Relaxed crystal structures

MgPd8Sb2 (Immm), relaxed in r2SCAN:
{"group": "Immm", "cell": {"a": 4.117, "b": 7.347, "c": 12.06}, "sites": [["Mg", "2a", 0, 0, 0], ["Pd", "4h", 0, 0.2101, 0.5], ["Pd", "4j", 0.5, 0, 0.1472], ["Pd", "8l", 0, 0.2676, 0.1622], ["Sb", "4i", 0, 0, 0.319]]}

IrPd3Sb4 (P-3m1), relaxed in r2SCAN:
{"group": "P-3m1", "cell": {"a": 4.098, "c": 11.218}, "sites": [["Ir", "1a", 0, 0, 0], ["Pd", "2c", 0, 0, 0.2483], ["Pd", "1b", 0, 0, 0.5], ["Sb", "2d", "1/3", "2/3", 0.1156], ["Sb", "2d", "1/3", "2/3", 0.6244]]}

IrPd4Sb5 (C2/c), relaxed in r2SCAN:
{"group": "C2/c", "cell": {"a": 11.98, "b": 7.102, "c": 9.908, "beta": 104.38}, "sites": [["Ir", "4a", 0, 0, 0], ["Pd", "8f", 0.2066, -0.0011, 0.9067], ["Pd", "8f", 0.3962, 0.0001, 0.7892], ["Sb", "8f", 0.0934, 0.3298, 0.9546], ["Sb", "8f", 0.3069, 0.333, 0.3479], ["Sb", "4e", 0, 0.158, 0.25]]}
